Relaxed point defects in FeIr (Pm-3m)

Each is one defect in a periodic cell, named by the atoms that it adds and removes. Nearby atoms may have rearranged, and its site needn't be the most stable one. Unless it was free, the lattice is the bulk crystal's, which may come from another functional.

One Fe vacancy (Fe31Ir32, net moment 5 μB), relaxed in r2SCAN:
63
Lattice="-5.9804 5.9804 -5.9804 -5.9804 -5.9804 -5.9804 -5.9804 -5.9804 5.9804" pbc="T T T"
Fe -8.992 0 -8.992
Ir -10.462 -1.499 -7.471
Ir -7.479 -1.491 -7.479
Ir -7.479 1.491 -7.479
Fe -11.961 -2.99 -5.98
Fe -8.949 -3.012 -5.98
Fe -5.98 -3.002 -5.98
Fe -8.971 0 -5.98
Fe -5.98 0 -5.98
Fe -5.98 3.002 -5.98
Ir -13.452 -4.482 -4.482
Ir -10.47 -4.482 -4.482
Ir -7.442 -4.519 -4.519
Ir -4.519 -4.519 -4.519
Ir -10.462 -1.499 -4.489
Ir -7.479 -1.491 -4.482
Ir -4.482 -1.491 -4.482
Ir -7.479 1.491 -4.482
Ir -4.482 1.491 -4.482
Ir -4.519 4.519 -4.519
Fe -11.961 -5.98 -2.99
Fe -8.949 -5.98 -3.012
Fe -5.98 -5.98 -3.002
Fe -11.961 -2.969 -2.969
Fe -8.971 -2.99 -2.99
Fe -5.98 -3.012 -3.012
Fe -2.99 -2.99 -2.99
Fe -8.992 0 -2.969
Fe -5.98 0 -2.99
Fe -2.969 0 -2.969
Fe -5.98 3.012 -3.012
Fe -2.99 2.99 -2.99
Ir -10.462 -7.471 -1.499
Ir -7.479 -7.479 -1.491
Ir -10.462 -4.489 -1.499
Ir -7.479 -4.482 -1.491
Ir -4.482 -4.482 -1.491
Ir -10.5 -1.461 -1.461
Ir -7.471 -1.499 -1.499
Ir -4.489 -1.499 -1.499
Ir -1.461 -1.461 -1.461
Ir -7.471 1.499 -1.499
Ir -4.489 1.499 -1.499
Ir -1.461 1.461 -1.461
Fe -8.992 -8.992 0
Fe -8.971 -5.98 0
Fe -5.98 -5.98 0
Fe -8.992 -2.969 0
Fe -5.98 -2.99 0
Fe -2.969 -2.969 0
Fe -8.983 0 0
Fe -5.98 0 0
Fe -2.978 0 0
Ir -7.479 -7.479 1.491
Ir -7.479 -4.482 1.491
Ir -4.482 -4.482 1.491
Ir -7.471 -1.499 1.499
Ir -4.489 -1.499 1.499
Ir -1.461 -1.461 1.461
Fe -5.98 -5.98 3.002
Fe -5.98 -3.012 3.012
Fe -2.99 -2.99 2.99
Ir -4.519 -4.519 4.519

One Ir vacancy (Fe32Ir31), relaxed in r2SCAN:
63
Lattice="-5.9804 5.9804 -5.9804 -5.9804 -5.9804 -5.9804 -5.9804 -5.9804 5.9804" pbc="T T T"
Fe -11.968 -2.996 -8.963
Fe -8.963 -2.996 -8.963
Fe -9.039 0.069 -9.039
Ir -13.478 -4.485 -7.453
Ir -7.453 -4.485 -7.453
Ir -10.466 -1.473 -7.498
Ir -7.476 -1.495 -7.476
Ir -7.498 1.495 -7.498
Fe -11.955 -2.983 -5.988
Fe -8.977 -2.983 -5.988
Fe -8.963 -0.008 -5.974
Fe -5.988 0.006 -5.988
Fe -5.988 2.984 -5.988
Fe -15.02 -5.912 -5.912
Fe -5.912 -5.912 -5.912
Fe -5.912 -3.059 -5.912
Ir -13.478 -7.453 -4.485
Ir -7.453 -7.453 -4.485
Ir -13.433 -4.485 -4.485
Ir -10.466 -4.485 -4.485
Ir -7.498 -4.485 -4.485
Ir -10.466 -1.495 -4.485
Ir -7.453 -1.517 -4.485
Ir -4.485 -1.472 -4.485
Ir -7.476 1.495 -4.485
Ir -4.485 1.495 -4.485
Ir -4.485 4.462 -4.485
Fe -5.912 -5.912 -3.059
Fe -5.912 -3.059 -3.059
Fe -3.059 -3.059 -3.059
Fe -11.968 -8.963 -2.996
Fe -8.963 -8.963 -2.996
Fe -11.955 -5.988 -2.983
Fe -8.977 -5.988 -2.983
Fe -11.955 -2.983 -2.983
Fe -8.977 -2.983 -2.983
Fe -8.963 -0.008 -2.996
Fe -5.988 0.006 -2.983
Fe -2.983 0.006 -2.983
Ir -10.466 -7.498 -1.473
Ir -7.476 -7.476 -1.495
Ir -10.466 -4.485 -1.495
Ir -7.453 -4.485 -1.517
Ir -4.485 -4.485 -1.472
Ir -10.466 -1.473 -1.473
Ir -7.476 -1.495 -1.495
Ir -4.485 -1.517 -1.517
Ir -1.495 -1.495 -1.495
Ir -4.485 1.495 -1.495
Fe -8.963 -5.974 -0.008
Fe -5.988 -5.988 0.006
Fe -8.963 -2.996 -0.008
Fe -5.988 -2.983 0.006
Fe -2.983 -2.983 0.006
Fe -5.974 -0.008 -0.008
Fe -2.996 -0.008 -0.008
Fe -9.039 -9.039 0.069
Ir -7.498 -7.498 1.495
Ir -7.476 -4.485 1.495
Ir -4.485 -4.485 1.495
Ir -4.485 -1.495 1.495
Fe -5.988 -5.988 2.984
Ir -4.485 -4.485 4.462
